Relaxed structures: Fm-3m TaC(100) on R-3m PtCoO2(0001)

10 cells of TaC(100) on 15 of PtCoO2(0001), with [021] along [52-70]; the film is strained by +3.8% and −0.1% in the plane and −0.3% along its normal. The learned potential PET-MAD placed the film on the substrate, for up to three pairs of terminations. DFT then relaxed up to 6 Å on each side of the interface, with the rest of the substrate held and the rest of the film rigid, and the same atoms of each slab alone.

The interface (60 C, 30 Co, 60 O, 30 Pt and 60 Ta atoms), relaxed in r2SCAN+rVV10:
240
Lattice="-2.8154 9.7527 0 -9.8537 -2.4382 0 0 0 38.4" pbc="T T F"
O -8.444 -1.626 7.627
O -9.851 0.813 7.627
O -7.036 0.813 7.627
O -4.221 0.813 7.627
O -1.405 0.813 7.627
O -11.259 3.251 7.627
O -8.444 3.251 7.627
O -5.628 3.251 7.627
O -2.813 3.251 7.627
O -9.851 5.689 7.627
O -7.036 5.689 7.627
O -4.221 5.689 7.627
O -8.444 8.127 7.627
O -5.628 8.127 7.627
O -2.813 8.127 7.627
Co -9.852 -0.813 8.496
Co -7.037 -0.813 8.496
Co -4.221 -0.813 8.496
Co -8.444 1.625 8.496
Co -5.629 1.625 8.496
Co -2.814 1.625 8.496
Co -9.852 4.063 8.496
Co -7.037 4.063 8.496
Co -4.221 4.063 8.496
Co -1.406 4.063 8.496
Co -11.26 6.501 8.496
Co -8.444 6.501 8.496
Co -5.629 6.501 8.496
Co -2.814 6.501 8.496
Co -4.221 8.939 8.496
O -8.444 -0.002 9.493
O -5.629 -0.002 9.493
O -2.814 -0.002 9.493
O -9.852 2.436 9.493
O -7.037 2.436 9.493
O -4.221 2.436 9.493
O -1.406 2.436 9.493
O -11.26 4.874 9.493
O -8.444 4.874 9.493
O -5.629 4.874 9.493
O -2.814 4.874 9.493
O -12.667 7.312 9.493
O -9.852 7.312 9.493
O -7.037 7.312 9.493
O -4.221 7.312 9.493
Pt -8.447 -0.001 11.463
Pt -5.631 -0.001 11.463
Pt -2.816 -0.001 11.463
Pt -9.854 2.437 11.463
Pt -7.039 2.437 11.463
Pt -4.223 2.437 11.463
Pt -1.408 2.437 11.463
Pt -11.262 4.875 11.463
Pt -8.447 4.875 11.463
Pt -5.631 4.875 11.463
Pt -2.816 4.875 11.463
Pt -9.854 7.313 11.463
Pt -7.039 7.313 11.463
Pt -4.223 7.313 11.463
Pt -2.816 9.751 11.463
O -5.64 0.015 13.434
O -7.061 2.436 13.435
O -8.48 4.874 13.441
O -7.022 7.336 13.437
O -8.469 -0.015 13.484
O -2.767 -0.005 13.471
O -9.882 2.425 13.481
O -1.404 2.426 13.496
O -4.186 2.455 13.454
O -11.29 4.873 13.495
O -5.598 4.902 13.45
O -2.817 4.873 13.493
O -9.895 7.314 13.465
O -4.196 7.304 13.496
O -2.816 9.745 13.508
Co -7.044 0.817 14.406
Co -4.21 0.819 14.376
Co -8.459 3.252 14.412
Co -5.628 3.257 14.363
Co -9.873 5.692 14.433
Co -7.04 5.694 14.364
Co -8.453 8.135 14.373
Co -5.617 8.124 14.43
Co -8.454 -1.625 14.48
Co -9.856 0.808 14.468
Co -1.398 0.807 14.493
Co -2.812 3.247 14.466
Co -11.271 3.25 14.469
Co -4.219 5.685 14.472
Co -2.817 8.125 14.5
O -5.626 1.636 15.248
O -7.037 4.069 15.246
O -4.232 -0.804 15.271
O -8.441 6.506 15.268
O -7.019 -0.798 15.418
O -8.431 1.637 15.435
O -2.818 1.61 15.449
O -4.246 4.049 15.44
O -9.857 4.073 15.442
O -1.404 4.064 15.416
O -5.659 6.492 15.419
O -9.847 -0.798 15.489
O -11.266 6.523 15.488
O -2.818 6.484 15.49
O -4.222 8.911 15.491
Pt -4.169 -0.822 17.355
Pt -5.593 1.636 17.364
Pt -7.087 4.065 17.363
Pt -8.512 6.517 17.352
Pt -6.786 -0.764 17.517
Pt -8.274 1.69 17.546
Pt -1.407 4.055 17.513
Pt -9.827 4.188 17.547
Pt -5.894 6.457 17.522
Pt -9.882 -0.58 17.594
Pt -2.847 1.496 17.552
Pt -4.405 4.003 17.551
Pt -2.785 6.254 17.593
Pt -11.296 6.781 17.6
Pt -4.189 8.648 17.602
C -5.93 -0.692 19.547
C -6.751 6.372 19.548
C -10.306 0.213 19.603
C -3.154 1.033 19.6
C -7.736 1.988 19.591
C -4.942 3.691 19.59
C -9.523 4.645 19.6
C -2.373 5.467 19.603
C -11.327 7.309 19.646
C -4.166 8.122 19.646
Ta -8.144 -0.184 19.74
Ta -9.956 2.445 19.724
Ta -2.724 3.235 19.73
Ta -4.533 5.865 19.744
Ta -9.113 6.888 19.744
Ta -6.379 8.542 19.747
Ta -0.97 0.539 19.755
Ta -5.36 1.492 19.801
Ta -7.32 4.18 19.802
Ta -11.713 5.142 19.752
Ta -5.836 -0.706 21.88
C -8.1 -0.212 21.867
Ta -10.358 0.264 21.903
C -0.922 0.526 21.868
Ta -3.164 1.012 21.916
C -5.433 1.505 21.908
Ta -7.672 1.978 21.901
C -9.932 2.463 21.866
C -2.748 3.216 21.867
Ta -5.013 3.699 21.898
C -7.247 4.174 21.908
Ta -9.513 4.666 21.917
C -11.757 5.154 21.866
Ta -2.319 5.416 21.904
C -4.578 5.89 21.869
Ta -6.84 6.381 21.88
C -9.079 6.855 21.882
Ta -11.349 7.338 21.912
Ta -4.149 8.098 21.914
C -6.416 8.575 21.883
C -5.856 -0.696 24.088
Ta -8.103 -0.214 24.086
C -10.349 0.279 24.094
Ta -0.939 0.523 24.076
C -3.17 1.011 24.103
Ta -5.416 1.491 24.076
C -7.685 1.987 24.096
Ta -9.944 2.472 24.087
Ta -2.746 3.209 24.084
C -4.995 3.693 24.095
Ta -7.258 4.187 24.077
C -9.508 4.667 24.103
Ta -11.742 5.158 24.076
C -2.329 5.401 24.095
Ta -4.567 5.892 24.084
C -6.823 6.375 24.089
Ta -9.077 6.864 24.083
C -11.339 7.35 24.1
C -4.156 8.082 24.101
Ta -6.421 8.567 24.084
Ta -5.847 -0.696 26.301
C -8.099 -0.208 26.301
Ta -10.351 0.28 26.301
C -0.92 0.523 26.301
Ta -3.172 1.011 26.301
C -5.424 1.499 26.301
Ta -7.677 1.986 26.301
C -9.929 2.474 26.301
C -2.75 3.205 26.301
Ta -5.002 3.693 26.301
C -7.254 4.181 26.301
Ta -9.507 4.668 26.301
C -11.759 5.156 26.301
Ta -2.327 5.4 26.301
C -4.58 5.887 26.301
Ta -6.832 6.375 26.301
C -9.084 6.863 26.301
Ta -11.336 7.35 26.301
Ta -4.157 8.082 26.301
C -6.41 8.569 26.301
C -5.848 -0.697 28.537
Ta -8.099 -0.21 28.466
C -10.352 0.278 28.537
Ta -0.92 0.521 28.466
C -3.173 1.01 28.537
Ta -5.424 1.497 28.466
C -7.678 1.985 28.537
Ta -9.929 2.472 28.466
Ta -2.75 3.203 28.466
C -5.003 3.692 28.537
Ta -7.254 4.179 28.466
C -9.508 4.667 28.537
Ta -11.759 5.154 28.466
C -2.329 5.398 28.537
Ta -4.58 5.885 28.466
C -6.833 6.373 28.537
Ta -9.084 6.861 28.466
C -11.338 7.349 28.537
C -4.159 8.08 28.537
Ta -6.41 8.567 28.466
Ta -5.843 -0.694 30.585
Ta -10.348 0.281 30.585
Ta -3.169 1.012 30.585
Ta -7.673 1.988 30.585
Ta -4.999 3.694 30.585
Ta -9.503 4.67 30.585
Ta -2.324 5.401 30.585
Ta -6.829 6.376 30.585
Ta -11.333 7.352 30.585
Ta -4.154 8.083 30.585
C -8.096 -0.209 30.796
C -0.917 0.522 30.796
C -5.421 1.498 30.796
C -9.926 2.473 30.796
C -2.747 3.204 30.796
C -7.252 4.18 30.796
C -11.756 5.155 30.796
C -4.577 5.886 30.796
C -9.082 6.862 30.796
C -6.407 8.569 30.796

The strained slab of Fm-3m TaC(100) alone (60 C and 60 Ta atoms), relaxed in r2SCAN+rVV10:
120
Lattice="-2.8154 9.7527 0 -9.8537 -2.4382 0 0 0 25.6" pbc="T T F"
C -5.846 -0.69 7.213
C -10.35 0.286 7.213
C -3.171 1.017 7.213
C -7.676 1.992 7.213
C -5.001 3.699 7.213
C -9.506 4.674 7.213
C -2.326 5.406 7.213
C -6.831 6.381 7.213
C -11.336 7.356 7.213
C -4.157 8.088 7.213
Ta -8.098 -0.202 7.403
Ta -0.918 0.529 7.403
Ta -5.423 1.505 7.403
Ta -9.928 2.48 7.403
Ta -2.748 3.212 7.403
Ta -7.253 4.187 7.403
Ta -11.758 5.162 7.403
Ta -4.579 5.894 7.403
Ta -9.083 6.869 7.403
Ta -6.409 8.575 7.403
Ta -5.846 -0.69 9.523
C -8.098 -0.202 9.463
Ta -10.35 0.286 9.523
C -0.919 0.529 9.463
Ta -3.171 1.017 9.523
C -5.423 1.505 9.463
Ta -7.676 1.992 9.523
C -9.928 2.48 9.463
C -2.749 3.211 9.463
Ta -5.001 3.699 9.523
C -7.253 4.187 9.463
Ta -9.506 4.674 9.523
C -11.758 5.162 9.463
Ta -2.326 5.406 9.523
C -4.579 5.893 9.463
Ta -6.831 6.381 9.523
C -9.083 6.869 9.463
Ta -11.336 7.356 9.523
Ta -4.157 8.088 9.523
C -6.409 8.575 9.463
C -5.846 -0.689 11.716
Ta -8.098 -0.202 11.67
C -10.351 0.286 11.716
Ta -0.919 0.53 11.67
C -3.171 1.017 11.716
Ta -5.424 1.505 11.67
C -7.676 1.993 11.716
Ta -9.928 2.48 11.67
Ta -2.749 3.212 11.67
C -5.001 3.699 11.716
Ta -7.254 4.187 11.67
C -9.506 4.675 11.716
Ta -11.758 5.162 11.67
C -2.327 5.406 11.716
Ta -4.579 5.894 11.67
C -6.831 6.381 11.716
Ta -9.084 6.869 11.67
C -11.336 7.357 11.716
C -4.157 8.088 11.716
Ta -6.409 8.576 11.67
Ta -5.846 -0.689 13.904
C -8.098 -0.202 13.904
Ta -10.35 0.286 13.904
C -0.919 0.53 13.904
Ta -3.171 1.017 13.904
C -5.423 1.505 13.904
Ta -7.676 1.993 13.904
C -9.928 2.48 13.904
C -2.749 3.212 13.904
Ta -5.001 3.699 13.904
C -7.253 4.187 13.904
Ta -9.506 4.675 13.904
C -11.758 5.162 13.904
Ta -2.326 5.406 13.904
C -4.579 5.894 13.904
Ta -6.831 6.381 13.904
C -9.083 6.869 13.904
Ta -11.336 7.357 13.904
Ta -4.157 8.088 13.904
C -6.409 8.576 13.904
C -5.847 -0.691 16.139
Ta -8.098 -0.204 16.068
C -10.352 0.284 16.139
Ta -0.919 0.528 16.068
C -3.172 1.016 16.139
Ta -5.423 1.503 16.068
C -7.677 1.991 16.139
Ta -9.928 2.478 16.068
Ta -2.749 3.21 16.068
C -5.002 3.698 16.139
Ta -7.253 4.185 16.068
C -9.507 4.673 16.139
Ta -11.758 5.16 16.068
C -2.328 5.405 16.139
Ta -4.579 5.892 16.068
C -6.832 6.38 16.139
Ta -9.083 6.867 16.068
C -11.337 7.355 16.139
C -4.158 8.086 16.139
Ta -6.409 8.574 16.068
Ta -5.843 -0.688 18.187
Ta -10.347 0.287 18.187
Ta -3.168 1.019 18.187
Ta -7.673 1.994 18.187
Ta -4.998 3.701 18.187
Ta -9.503 4.676 18.187
Ta -2.323 5.407 18.187
Ta -6.828 6.383 18.187
Ta -11.332 7.358 18.187
Ta -4.153 8.089 18.187
C -8.095 -0.203 18.398
C -0.916 0.529 18.398
C -5.421 1.504 18.398
C -9.925 2.479 18.398
C -2.746 3.211 18.398
C -7.251 4.186 18.398
C -11.755 5.161 18.398
C -4.576 5.893 18.398
C -9.081 6.868 18.398
C -6.406 8.575 18.398
